Relaxed point defects in NaGa3Ag2Mg2S8 (P-4)

Each is one defect in a periodic cell, named by the atoms that it adds and removes. Nearby atoms may have rearranged, and its site needn't be the most stable one. Unless it was free, the lattice is the bulk crystal's, which may come from another functional.

Mg in place of one S atom (Ag8Ga12Mg9Na4S31, charge -1, atomic moments summing to 0.4 μB), relaxed in r2SCAN:
64
Lattice="-11.6551 0 0 0 -11.6551 0 -5.8275 -5.8275 10.4347" pbc="T T T"
Ga -2.881 -2.878 0.001
Na -5.934 -11.668 0.061
Na -5.858 -5.974 0.067
Ga -8.698 -2.958 0.074
Na -11.331 -11.241 0.43
S -1.661 -1.383 1.249
S -4.117 -10.16 1.294
S -7.702 -7.397 1.299
S -1.71 -7.272 1.291
S -4.105 -4.348 1.269
S -9.962 -4.387 1.361
S -7.485 -1.637 1.424
Mg -9.152 -9.171 2.245
Ga -9.112 -11.818 2.359
Ga -2.926 -11.652 2.569
Ag -11.799 -8.822 2.561
Ag -5.854 -8.708 2.602
Ga -8.692 -5.835 2.596
Ga -2.91 -5.806 2.56
Ag -5.74 -2.986 2.649
Ag -11.737 -2.914 2.602
S -4.276 -12.919 3.915
S -7.513 -10.215 3.933
S -4.238 -7.147 3.862
S -7.328 -4.583 3.911
S -13.236 -4.538 3.921
S -10.139 -13.149 3.986
S -13.27 -10.375 3.954
S -10.009 -7.184 3.977
Mg -14.574 -14.545 5.245
Mg -11.594 -11.667 5.174
Mg -5.885 -11.545 5.169
Mg -14.572 -8.719 5.237
Mg -11.669 -5.87 5.235
Mg -5.782 -5.884 5.228
Mg -8.726 -3.014 5.173
Mg -8.669 -8.704 5.484
S -7.213 -13.191 6.407
S -12.892 -13.234 6.479
S -4.569 -9.986 6.537
S -10.282 -4.347 6.509
S -4.538 -4.269 6.505
S -10.373 -10.085 6.585
S -12.988 -7.397 6.593
S -7.081 -7.308 6.692
Ag -14.413 -11.493 7.578
Ga -5.879 -14.481 7.713
Ga -11.581 -14.606 7.772
Ag -8.683 -11.607 7.811
Ga -11.666 -8.739 7.911
Ag -14.606 -5.786 7.945
Ag -8.702 -5.745 7.937
Ga -5.776 -8.669 7.979
S -15.986 -13.188 8.693
S -13.033 -15.742 9.036
S -10.117 -13.366 9.059
S -7.177 -15.74 9.167
S -13.111 -9.992 9.159
S -7.252 -9.95 9.18
S -10.179 -7.507 9.15
S -16.007 -7.477 9.314
Ga -15.1 -14.947 9.969
Ga -8.713 -14.569 10.4
Na -17.366 -11.773 10.389

Mg in place of one S atom (Ag8Ga12Mg9Na4S31, charge -3, atomic moments summing to 0.5 μB), loosely relaxed in r2SCAN:
64
Lattice="-11.6551 0 0 0 -11.6551 0 -5.8275 -5.8275 10.4347" pbc="T T T"
Na -11.601 -6.089 0.022
Ga -8.684 -2.94 0.045
Na -5.63 -11.463 0.245
Na -11.406 -11.258 0.257
S -1.946 -7.366 1.158
S -4.125 -4.342 1.231
S -1.76 -1.333 1.213
S -7.782 -7.312 1.26
S -9.987 -4.351 1.316
S -7.473 -1.544 1.322
Mg -9.32 -9.08 2.23
Ga -9.25 -11.824 2.277
Ag -12.043 -8.908 2.324
Ga -2.896 -5.851 2.469
Ag -11.773 -2.81 2.524
S -4.768 -10.548 2.569
Ga -8.721 -5.753 2.604
Ag -5.763 -2.895 2.592
Ga -3.007 -11.884 2.829
Ag -6.116 -8.375 2.784
S -13.128 -4.621 3.793
S -7.823 -10.203 3.908
S -10.008 -7.144 3.948
S -4.244 -7.06 3.897
S -7.322 -4.531 3.903
S -10.122 -13.208 3.985
S -13.172 -10.506 3.954
S -4.135 -13.347 4.138
Mg -5.779 -11.499 4.666
Mg -2.973 -8.84 5.049
Mg -11.512 -11.72 5.233
Mg -11.674 -5.922 5.218
Mg -5.795 -5.834 5.262
Mg -14.367 -3.164 5.321
Mg -8.68 -2.981 5.258
Mg -8.742 -8.653 5.485
S -7.041 -13.104 6.214
S -4.621 -10.033 6.411
S -12.899 -13.261 6.467
S -13.034 -7.473 6.504
S -10.308 -4.367 6.468
S -4.416 -4.364 6.54
S -10.371 -10.061 6.615
S -7.098 -7.317 6.673
Ag -14.436 -11.443 7.519
Ga -5.743 -14.414 7.576
Ag -8.53 -11.627 7.685
Ga -11.537 -14.549 7.758
Ga -11.696 -8.728 7.898
Ga -5.765 -8.722 7.896
Ag -14.465 -5.831 7.971
Ag -8.663 -5.652 7.967
S -15.897 -13.157 8.693
S -10.068 -13.282 8.856
S -7.026 -15.635 8.954
S -12.931 -15.76 9.065
S -10.2 -7.478 9.119
S -13.107 -10.009 9.152
S -7.222 -9.962 9.174
S -15.999 -7.514 9.233
Ga -15.054 -14.982 9.928
Ga -9.085 -15.082 10.266
Na -11.629 -11.88 10.428
Ga -8.732 -8.717 10.391

Mg in place of one Ag atom (Ag7Ga12Mg9Na4S32, charge +1), relaxed in r2SCAN:
64
Lattice="-11.6551 0 0 0 -11.6551 0 -5.8275 -5.8275 10.4347" pbc="T T T"
Na -5.834 -11.648 0.023
Na -5.81 -5.828 0.022
S -4.111 -10.154 1.325
S -7.541 -7.319 1.319
S -4.089 -4.354 1.334
S -9.968 -4.347 1.304
S -7.563 -1.467 1.327
S -1.688 -1.473 1.302
S -10.01 -10.131 1.356
S -1.644 -7.345 1.35
Ga -2.896 -11.651 2.547
Ga -8.758 -5.828 2.543
Ga -8.765 -11.667 2.613
Mg -11.655 -8.738 2.588
Ag -5.834 -8.739 2.628
Ga -2.889 -5.817 2.614
Ag -11.659 -2.91 2.612
Ag -5.834 -2.914 2.623
S -13.146 -10.293 3.845
S -10.16 -7.187 3.844
S -10.107 -12.967 3.913
S -4.229 -12.936 3.881
S -7.411 -10.347 3.89
S -4.244 -7.136 3.89
S -13.201 -4.515 3.911
S -7.427 -4.547 3.883
Mg -14.564 -14.56 5.219
Mg -5.833 -11.664 5.198
Mg -8.724 -8.742 5.242
Mg -2.93 -8.741 5.243
Mg -5.823 -5.821 5.197
Mg -8.747 -2.925 5.223
Mg -11.657 -11.672 5.251
Mg -11.656 -5.815 5.25
S -7.135 -13.228 6.525
S -10.363 -10.072 6.523
S -4.534 -10.1 6.524
S -12.955 -7.407 6.531
S -7.126 -7.379 6.526
S -4.529 -4.248 6.523
S -12.968 -13.222 6.564
S -10.35 -4.263 6.562
Ga -5.831 -14.566 7.844
Ag -8.752 -11.654 7.763
Ag -14.576 -11.639 7.81
Ga -5.83 -8.74 7.841
Ag -14.566 -5.815 7.765
Ag -8.733 -5.831 7.812
Ga -11.657 -14.57 7.879
Ga -11.656 -8.74 7.871
S -13.156 -15.778 9.136
S -7.288 -15.783 9.134
S -16.021 -13.351 9.126
S -10.156 -13.356 9.128
S -13.126 -9.956 9.135
S -7.337 -9.932 9.085
S -15.973 -7.546 9.08
S -10.183 -7.523 9.13
Ga -8.735 -14.585 10.417
Ga -14.58 -14.546 10.418
Na -5.855 -11.613 10.387
Ga -14.57 -8.745 10.429
Ga -8.742 -8.733 10.43
Na -17.448 -5.868 10.39

Ga in place of one S atom (Ag8Ga13Mg8Na4S31, charge +1), relaxed in r2SCAN:
64
Lattice="-11.6551 0 0 0 -11.6551 0 -5.8275 -5.8275 10.4347" pbc="T T T"
Ga -2.922 -2.884 0.004
Na -5.923 -11.686 0.139
Na -11.405 -11.552 0.268
S -7.284 -7.048 1.131
S -1.755 -7.271 1.216
S -4.106 -10.177 1.302
S -9.981 -4.374 1.302
S -4.147 -4.295 1.33
S -1.659 -1.45 1.275
S -7.712 -1.493 1.398
Ga -9.527 -9.653 1.954
Ga -8.623 -5.792 2.448
Ga -2.925 -11.691 2.54
Ag -5.826 -8.654 2.503
Ga -2.956 -5.821 2.543
Ag -11.713 -2.951 2.603
Ag -5.925 -2.914 2.63
Ga -9.098 -11.923 2.755
Ag -11.989 -8.624 2.783
S -9.974 -7.369 3.644
S -7.514 -10.306 3.723
S -4.282 -12.965 3.855
S -13.229 -10.426 3.925
S -4.248 -7.156 3.872
S -13.217 -4.592 3.869
S -7.425 -4.566 3.93
S -10.199 -13.231 4.176
Mg -5.888 -11.638 5.117
Mg -11.618 -5.967 5.074
Mg -2.949 -8.766 5.228
Mg -5.805 -5.857 5.199
Mg -2.918 -2.945 5.172
Mg -11.695 -11.718 5.329
Mg -8.693 -8.799 5.306
Mg -8.738 -3.096 5.41
S -7.109 -13.254 6.503
S -4.62 -10.061 6.484
S -12.962 -7.406 6.481
S -7.154 -7.364 6.542
S -4.508 -4.279 6.509
S -13.012 -13.302 6.578
S -10.379 -10.083 6.562
S -10.405 -4.488 6.564
Ag -8.693 -11.652 7.729
Ag -14.546 -11.534 7.687
Ga -11.696 -14.707 7.828
Ga -5.757 -14.552 7.832
Ag -14.532 -5.812 7.789
Ga -11.67 -8.686 7.868
Ga -5.86 -8.702 7.865
Ag -8.665 -5.805 7.915
S -10.088 -13.509 8.948
S -15.959 -13.246 9.012
S -13.163 -9.905 9.101
S -7.35 -9.925 9.099
S -16.029 -7.491 9.121
S -13.18 -15.778 9.199
S -7.134 -15.815 9.195
S -10.213 -7.49 9.166
Na -11.383 -11.552 10.078
Ga -8.716 -14.643 10.37
Ga -14.495 -14.312 10.394
Na -5.843 -11.639 10.356
Ga -14.627 -8.75 10.42

Ga in place of one S atom (Ag8Ga13Mg8Na4S31, charge +3), relaxed in r2SCAN:
64
Lattice="-11.6551 0 0 0 -11.6551 0 -5.8275 -5.8275 10.4347" pbc="T T T"
Ga -8.769 -2.947 0.014
Na -0.123 -5.631 0.061
Na -5.757 -5.925 0.162
Na -11.388 -11.346 0.347
S -4.1 -10.218 1.229
S -1.753 -7.294 1.192
S -1.653 -1.416 1.187
S -7.735 -7.51 1.293
S -4.087 -4.3 1.314
S -7.499 -1.452 1.277
S -9.973 -4.327 1.374
Ga -9.427 -9.202 2.094
Ga -2.904 -11.692 2.498
Ag -5.718 -8.811 2.524
Ga -2.933 -5.845 2.531
Ag -11.851 -2.962 2.535
Ga -8.752 -5.762 2.587
Ag -5.771 -2.873 2.613
Ag -11.951 -8.583 2.73
Ga -8.5 -12.13 2.967
S -4.267 -7.188 3.824
S -7.33 -4.549 3.831
S -10.181 -13.127 3.944
S -4.245 -12.916 3.877
S -13.216 -10.39 3.852
S -7.483 -10.322 3.859
S -9.99 -7.264 3.879
S -13.217 -4.615 3.889
Mg -2.906 -2.933 5.128
Mg -11.681 -11.655 5.231
Mg -2.936 -8.788 5.195
Mg -11.713 -5.959 5.22
Mg -5.765 -5.851 5.171
Mg -8.756 -3.086 5.23
Mg -5.754 -11.625 5.275
Mg -8.717 -8.772 5.514
S -7.19 -13.251 6.409
S -12.986 -13.237 6.519
S -7.043 -7.371 6.545
S -10.342 -4.425 6.505
S -4.504 -4.246 6.485
S -10.399 -10.142 6.582
S -4.474 -10.083 6.631
S -13.008 -7.483 6.57
Ga -11.597 -14.633 7.711
Ga -5.92 -14.627 7.709
Ag -14.713 -5.967 7.712
Ag -8.755 -11.744 7.759
Ag -8.713 -5.923 7.843
Ga -11.701 -8.81 7.911
Ga -5.797 -8.703 7.924
Ag -14.582 -11.74 7.959
S -13.238 -15.733 8.936
S -7.387 -9.928 9.004
S -7.236 -15.857 9.106
S -10.211 -13.425 9.061
S -16.294 -13.285 9.13
S -10.255 -7.539 9.127
S -13.141 -10.043 9.236
S -16.053 -7.478 9.278
Ga -14.262 -13.912 9.589
Na -11.716 -17.371 10.32
Ga -8.733 -14.632 10.326
Ga -8.741 -8.713 10.378

Ga in place of one S atom (Ag8Ga13Mg8Na4S31, charge -1), relaxed in r2SCAN:
64
Lattice="-11.6551 0 0 0 -11.6551 0 -5.8275 -5.8275 10.4347" pbc="T T T"
Na -5.919 -11.631 0.041
Ga -2.887 -8.757 0.001
Ga -2.934 -2.896 0.038
Na -11.616 -11.668 0.184
S -7.505 -7.256 1.237
S -4.124 -10.17 1.316
S -1.759 -7.264 1.327
S -9.949 -4.38 1.293
S -4.157 -4.352 1.306
S -7.457 -1.652 1.332
S -1.742 -1.485 1.395
Ga -10.018 -9.849 1.584
Ga -8.87 -11.806 2.41
Ga -8.713 -5.859 2.545
Ga -2.98 -11.654 2.636
Ag -11.94 -8.834 2.635
Ag -5.9 -8.735 2.607
Ga -2.964 -5.81 2.594
Ag -11.641 -2.953 2.651
Ag -5.799 -3.002 2.689
S -7.473 -10.366 3.828
S -4.321 -12.966 3.941
S -10.075 -7.121 3.887
S -4.291 -7.147 3.895
S -7.384 -4.584 3.91
S -13.258 -4.527 3.914
S -10.057 -13.093 3.953
S -13.379 -10.394 4.064
Mg -11.575 -11.636 5.131
Mg -14.57 -14.548 5.248
Mg -5.91 -11.601 5.192
Mg -8.72 -8.741 5.181
Mg -5.84 -5.868 5.242
Mg -11.635 -5.821 5.188
Mg -8.696 -2.978 5.221
Mg -2.972 -8.692 5.291
S -12.861 -13.227 6.449
S -7.151 -13.225 6.523
S -10.323 -10.07 6.53
S -4.604 -10.039 6.542
S -12.94 -7.376 6.531
S -10.276 -4.323 6.524
S -4.533 -4.279 6.518
S -7.157 -7.397 6.59
Ag -14.465 -11.577 7.581
Ga -11.575 -14.585 7.768
Ga -5.787 -14.519 7.817
Ag -8.687 -11.596 7.812
Ga -11.627 -8.722 7.843
Ag -14.557 -5.811 7.818
Ga -5.846 -8.715 7.92
Ag -8.678 -5.786 7.894
S -15.912 -13.24 8.875
S -13.059 -15.741 9.004
S -13.125 -9.964 9.042
S -10.095 -13.389 9.058
S -7.188 -15.762 9.181
S -7.284 -9.94 9.215
S -15.986 -7.509 9.168
S -10.179 -7.506 9.151
Ga -14.61 -14.577 10.286
Na -11.613 -11.678 10.328
Na -17.423 -11.772 10.412
Ga -14.531 -8.798 10.425

Ga in place of one S atom (Ag8Ga13Mg8Na4S31, charge -3), relaxed in r2SCAN:
64
Lattice="-11.6551 0 0 0 -11.6551 0 -5.8275 -5.8275 10.4347" pbc="T T T"
Na -5.845 -5.708 0.038
Ga -8.642 -2.826 0.038
Ga -8.711 -8.687 0.083
Na -11.464 -5.831 0.456
S -7.356 -1.333 1.216
S -9.905 -10.19 1.307
S -4.144 -10.181 1.306
S -1.766 -7.315 1.332
S -7.484 -7.234 1.256
S -4.083 -4.296 1.29
S -1.675 -1.464 1.289
S -9.727 -4.188 1.429
Ga -2.942 -11.685 2.549
Ga -8.642 -11.623 2.532
Ag -5.861 -8.656 2.557
Ga -2.931 -5.8 2.593
Ag -11.607 -2.928 2.583
Ag -5.828 -2.87 2.557
Ga -8.78 -5.881 2.889
Ag -11.826 -8.521 2.97
S -4.243 -12.992 3.894
S -9.986 -12.931 3.869
S -13.273 -10.411 3.88
S -7.219 -10.435 3.862
S -4.266 -7.092 3.931
S -13.31 -4.418 3.898
S -7.226 -4.406 3.972
Ga -10.086 -7.319 4.16
Mg -11.609 -11.645 5.146
Mg -14.528 -8.723 5.194
Mg -11.786 -5.783 5.231
Mg -8.713 -2.935 5.249
Mg -14.598 -14.532 5.287
Mg -5.737 -11.687 5.258
Mg -8.6 -8.981 5.292
Mg -5.835 -5.822 5.326
S -13.018 -13.101 6.515
S -10.474 -4.075 6.543
S -7.111 -13.174 6.577
S -4.434 -10.108 6.556
S -6.982 -7.515 6.622
Ag -9.504 -6.615 6.587
S -4.534 -4.197 6.632
S -10.342 -10.27 6.66
S -13.09 -7.385 6.654
Ga -11.619 -8.751 7.794
Ga -11.679 -14.387 7.861
Ag -14.585 -11.655 7.925
Ga -5.684 -8.767 7.94
Ag -14.606 -5.756 7.904
Ga -5.868 -14.517 7.959
Ag -8.621 -11.644 7.964
S -7.422 -15.758 9.04
S -10.051 -7.584 9.007
S -13.153 -15.653 9.094
S -13.117 -9.898 9.11
S -16.05 -13.308 9.224
S -10.208 -13.26 9.207
S -15.977 -7.483 9.219
S -7.108 -10.036 9.269
Na -11.524 -5.75 10.136
Na -5.869 -17.37 10.387
Ga -8.769 -14.55 10.413
Ga -8.652 -8.765 10.384

Ga in place of one S atom (Ag8Ga13Mg8Na4S31, charge +2, atomic moments summing to 0.6 μB), loosely relaxed in r2SCAN:
64
Lattice="-11.6551 0 0 0 -11.6551 0 -5.8275 -5.8275 10.4347" pbc="T T T"
Na -0.084 -5.675 0.022
Ga -8.717 -2.932 0.06
Na -11.439 -11.435 0.31
Na -5.822 -5.981 0.292
S -1.763 -7.264 1.198
S -1.67 -1.443 1.228
S -4.113 -10.206 1.254
S -7.809 -7.651 1.297
S -4.095 -4.311 1.305
S -9.966 -4.357 1.36
S -7.499 -1.498 1.36
Ga -9.644 -9.315 1.839
Ga -2.911 -11.685 2.517
Ga -2.927 -5.822 2.545
Ga -8.732 -11.705 2.623
Ga -8.791 -5.84 2.576
Ag -11.764 -2.908 2.617
Ag -5.755 -2.889 2.622
Ag -5.751 -8.891 2.682
Ag -11.933 -8.57 2.698
S -4.254 -7.179 3.836
S -7.329 -4.613 3.784
S -10.139 -12.994 3.879
S -4.229 -12.931 3.901
S -13.221 -10.37 3.856
S -10.026 -7.252 3.926
S -13.203 -4.594 3.898
S -7.402 -10.329 3.981
Mg -8.721 -2.983 5.053
Mg -11.661 -11.649 5.21
Mg -2.933 -8.784 5.213
Mg -11.683 -5.928 5.242
Mg -5.781 -5.869 5.177
Mg -2.892 -2.931 5.155
Mg -5.783 -11.648 5.272
Mg -8.676 -8.78 5.446
S -7.197 -13.269 6.434
S -10.268 -4.344 6.433
S -12.972 -13.219 6.54
S -4.511 -4.263 6.486
S -10.382 -10.126 6.578
S -4.464 -10.107 6.647
S -12.988 -7.479 6.58
S -7.047 -7.365 6.584
Ga -5.944 -14.655 7.708
Ga -11.534 -14.617 7.684
Ag -14.698 -5.964 7.72
Ag -8.764 -11.741 7.772
Ag -8.745 -5.892 7.837
Ga -11.679 -8.817 7.919
Ga -5.789 -8.715 7.931
Ag -14.59 -11.724 8.006
S -13.163 -15.757 8.889
S -7.376 -9.933 9.028
S -7.261 -15.856 9.136
S -16.272 -13.36 9.125
S -10.227 -13.398 9.1
S -10.247 -7.526 9.137
S -13.105 -10.056 9.263
S -16.021 -7.507 9.276
Ga -14.189 -13.915 9.516
Na -11.75 -17.418 10.402
Ga -8.747 -14.615 10.357
Ga -8.742 -8.713 10.386

Ga in place of one S atom (Ag8Ga13Mg8Na4S31, charge -2, atomic moments summing to 0.5 μB), relaxed in r2SCAN:
64
Lattice="-11.6551 0 0 0 -11.6551 0 -5.8275 -5.8275 10.4347" pbc="T T T"
Na -11.606 -11.473 0.1
Ga -8.66 -8.678 0.089
Ga -8.658 -2.808 0.129
Na -11.492 -5.827 0.376
S -7.386 -7.196 1.213
S -1.872 -7.25 1.188
S -4.171 -4.263 1.23
S -4.149 -10.173 1.309
S -1.685 -1.444 1.268
S -7.399 -1.316 1.323
S -9.868 -10.043 1.456
S -9.78 -4.213 1.454
Ga -2.913 -11.647 2.548
Ga -3.014 -5.771 2.517
Ga -8.653 -11.564 2.626
Ag -5.867 -8.68 2.597
Ag -11.627 -2.865 2.583
Ag -5.811 -2.853 2.62
Ga -8.697 -5.885 2.762
Ag -12.019 -8.11 3.026
S -13.216 -10.339 3.832
S -13.337 -4.435 3.811
S -10.004 -12.912 3.909
S -4.222 -12.941 3.899
S -4.261 -7.094 3.913
S -7.244 -10.37 3.981
S -7.238 -4.437 3.961
Ga -9.955 -7.363 4.128
Mg -11.904 -5.942 5.071
Mg -2.948 -14.551 5.236
Mg -11.664 -11.658 5.164
Mg -14.545 -8.738 5.194
Mg -8.712 -2.945 5.232
Mg -5.719 -11.673 5.299
Mg -5.806 -5.818 5.317
Mg -8.56 -9.012 5.573
S -10.535 -4.208 6.352
S -13.029 -13.162 6.515
S -7.081 -13.219 6.568
S -4.418 -10.093 6.61
Ag -9.49 -6.571 6.579
S -4.5 -4.212 6.618
S -10.408 -10.298 6.714
S -6.941 -7.458 6.69
S -13.082 -7.413 6.659
Ga -11.707 -14.547 7.773
Ag -8.575 -11.645 7.901
Ga -11.668 -8.771 7.865
Ag -14.608 -5.785 7.906
Ga -5.834 -14.554 7.963
Ag -14.541 -11.655 7.954
Ga -5.655 -8.74 7.994
S -7.36 -15.837 9.039
S -10.158 -13.418 9.007
S -10.07 -7.553 8.972
S -13.139 -15.727 9.118
S -16.016 -13.332 9.229
S -7.14 -10.006 9.248
S -13.144 -9.889 9.202
S -15.965 -7.459 9.293
Na -11.552 -11.634 10.249
Na -11.548 -5.813 10.232
Ga -8.774 -14.638 10.342
Ga -8.681 -8.734 10.374

Ga in place of one Na atom (Ag8Ga13Mg8Na3S32, charge +2), relaxed in r2SCAN:
64
Lattice="-11.6551 0 0 0 -11.6551 0 -5.8275 -5.8275 10.4347" pbc="T T T"
Ga -11.654 -11.654 0.002
Na -5.829 -5.83 -0.001
Na -5.826 -11.652 0.066
Ga -2.883 -8.78 0.087
Ga -8.777 -2.876 0.086
S -10.14 -10.354 1.23
S -1.514 -1.306 1.218
S -7.609 -7.395 1.286
S -1.652 -7.31 1.288
S -10.002 -4.346 1.292
S -4.048 -4.268 1.291
S -4.091 -10.194 1.357
S -7.559 -1.464 1.351
Ga -8.775 -5.851 2.542
Ga -2.882 -5.813 2.544
Ga -2.845 -11.573 2.649
Ag -5.858 -8.753 2.614
Ag -11.661 -8.729 2.641
Ag -11.661 -2.933 2.634
Ag -5.808 -2.911 2.608
Ga -8.808 -11.75 2.651
S -4.249 -7.132 3.819
S -7.407 -4.532 3.818
S -4.193 -12.946 3.869
S -7.465 -10.373 3.871
S -10.107 -7.147 3.875
S -13.204 -4.516 3.876
S -10.138 -13.007 3.967
S -13.173 -10.315 3.968
Mg -5.829 -5.833 5.115
Mg -14.519 -14.564 5.217
Mg -5.829 -11.66 5.216
Mg -8.791 -8.753 5.219
Mg -2.922 -8.696 5.217
Mg -11.657 -5.833 5.215
Mg -8.734 -2.971 5.216
Mg -11.655 -11.66 5.313
S -7.173 -7.344 6.467
S -4.491 -4.31 6.462
S -7.117 -13.293 6.565
S -12.958 -13.233 6.614
S -10.36 -10.079 6.613
S -4.548 -10.019 6.562
S -12.971 -7.38 6.559
S -10.35 -4.28 6.557
Ga -5.742 -14.64 7.788
Ag -8.738 -11.684 7.797
Ag -14.582 -11.626 7.792
Ga -5.919 -8.675 7.787
Ag -14.56 -5.828 7.766
Ag -8.762 -5.825 7.776
Ga -11.644 -14.602 7.894
Ga -11.674 -8.712 7.894
S -13.147 -15.835 9.139
S -16.02 -13.391 9.076
S -10.094 -13.438 9.144
S -13.223 -9.876 9.145
S -7.296 -9.923 9.078
S -10.172 -7.481 9.141
S -7.134 -15.975 9.212
S -16.183 -7.34 9.211
Ga -14.612 -14.607 10.348
Ga -8.706 -8.71 10.349
Na -5.825 -11.654 10.357

Ga in place of one Ag atom (Ag7Ga13Mg8Na4S32, charge +2), loosely relaxed in r2SCAN:
64
Lattice="-11.6551 0 0 0 -11.6551 0 -5.8275 -5.8275 10.4347" pbc="T T T"
Na -5.847 -11.623 0.063
Na -5.801 -5.853 0.062
S -4.076 -10.138 1.334
S -7.58 -7.335 1.327
S -4.041 -4.385 1.344
S -10.015 -4.346 1.287
S -1.64 -1.472 1.284
S -7.614 -1.438 1.336
S -10.123 -10.046 1.401
S -1.528 -7.427 1.395
Ga -2.859 -11.656 2.492
Ga -8.794 -5.82 2.49
Ga -11.657 -8.741 2.589
Ag -5.836 -8.737 2.615
Ag -11.661 -2.911 2.621
Ag -5.832 -2.912 2.599
Ga -8.802 -11.671 2.665
Ga -2.85 -5.812 2.667
S -13.035 -10.208 3.801
S -10.27 -7.276 3.796
S -10.139 -12.97 3.938
S -4.178 -12.902 3.865
S -7.429 -10.33 3.873
S -4.225 -7.153 3.872
S -7.475 -4.576 3.865
S -13.168 -4.514 3.94
Mg -14.541 -14.541 5.225
Mg -5.827 -11.655 5.166
Mg -5.83 -5.832 5.164
Mg -8.768 -2.943 5.228
Mg -11.625 -11.65 5.302
Mg -8.741 -8.779 5.276
Mg -14.566 -8.705 5.274
Mg -11.682 -5.838 5.301
S -7.136 -13.229 6.479
S -4.525 -10.096 6.495
S -7.134 -7.384 6.499
S -4.526 -4.25 6.473
S -12.955 -13.205 6.585
S -10.357 -10.068 6.591
S -12.96 -7.408 6.594
S -10.36 -4.278 6.585
Ga -5.829 -14.568 7.785
Ag -8.735 -11.688 7.764
Ag -14.557 -11.596 7.797
Ga -5.828 -8.741 7.819
Ag -8.756 -5.881 7.801
Ag -14.583 -5.782 7.765
Ga -11.657 -14.569 7.906
Ga -11.659 -8.739 7.934
S -7.271 -15.811 9.068
S -16.04 -13.323 9.064
S -7.34 -9.927 9.061
S -15.97 -7.546 9.057
S -13.187 -15.766 9.166
S -10.126 -13.371 9.162
S -13.121 -9.967 9.19
S -10.192 -7.515 9.189
Na -5.87 -11.615 10.347
Ga -8.686 -14.646 10.379
Ga -14.625 -14.488 10.376
Ga -14.593 -8.742 10.427
Ga -8.72 -8.736 10.432
Na -17.434 -5.86 10.352

Ga in place of one Mg atom (Ag8Ga13Mg7Na4S32, charge -1), relaxed in r2SCAN:
64
Lattice="-11.6551 0 0 0 -11.6551 0 -5.8275 -5.8275 10.4347" pbc="T T T"
Ga -8.757 -8.75 0.014
Ga -8.785 -3.015 0.009
Na -5.881 -11.632 0.15
S -9.957 -10.223 1.285
S -4.075 -10.149 1.297
S -7.574 -7.265 1.285
S -1.679 -7.305 1.323
S -10.03 -4.373 1.347
S -4.098 -4.347 1.308
S -7.549 -1.625 1.275
S -1.696 -1.47 1.275
Ga -8.7 -11.733 2.492
Ag -5.811 -8.616 2.527
Ga -2.894 -11.649 2.554
Ag -11.603 -8.755 2.632
Ga -8.809 -5.837 2.608
Ga -2.891 -5.825 2.57
Ag -11.67 -2.865 2.641
Ag -5.81 -2.933 2.632
S -7.109 -10.571 3.517
S -4.187 -12.999 3.875
S -10.072 -12.933 3.9
S -13.223 -10.346 3.884
S -10.119 -7.118 3.906
S -4.252 -7.109 3.89
S -13.209 -4.529 3.893
S -7.414 -4.524 3.891
Mg -5.795 -11.7 5.145
Mg -8.744 -14.563 5.209
Mg -11.698 -11.679 5.222
Mg -2.923 -8.746 5.211
Mg -11.662 -5.853 5.224
Mg -5.783 -5.759 5.214
Mg -14.523 -2.924 5.208
Ga -8.514 -8.9 5.311
S -7.126 -13.205 6.516
S -4.588 -10.053 6.492
S -10.375 -4.243 6.527
S -4.477 -4.205 6.536
S -12.979 -13.246 6.557
S -12.99 -7.405 6.554
S -10.527 -10.198 6.667
S -6.982 -7.087 6.772
Ag -14.65 -11.658 7.733
Ga -5.825 -14.553 7.842
Ag -8.737 -11.629 7.763
Ag -14.571 -5.808 7.812
Ga -11.655 -14.568 7.876
Ga -11.743 -8.792 7.899
Ga -5.814 -8.654 7.86
Ag -8.893 -5.832 7.87
S -13.126 -15.775 9.15
S -7.32 -15.746 9.088
S -16.011 -13.36 9.124
S -10.161 -13.355 9.118
S -13.215 -10.032 9.121
S -7.325 -9.899 9.075
S -15.943 -7.554 9.141
S -10.282 -7.535 9.174
Na -5.838 -5.835 10.328
Ga -8.711 -14.546 10.424
Na -11.64 -11.646 10.419
Na -5.869 -11.636 10.381
Ga -8.76 -8.721 10.403
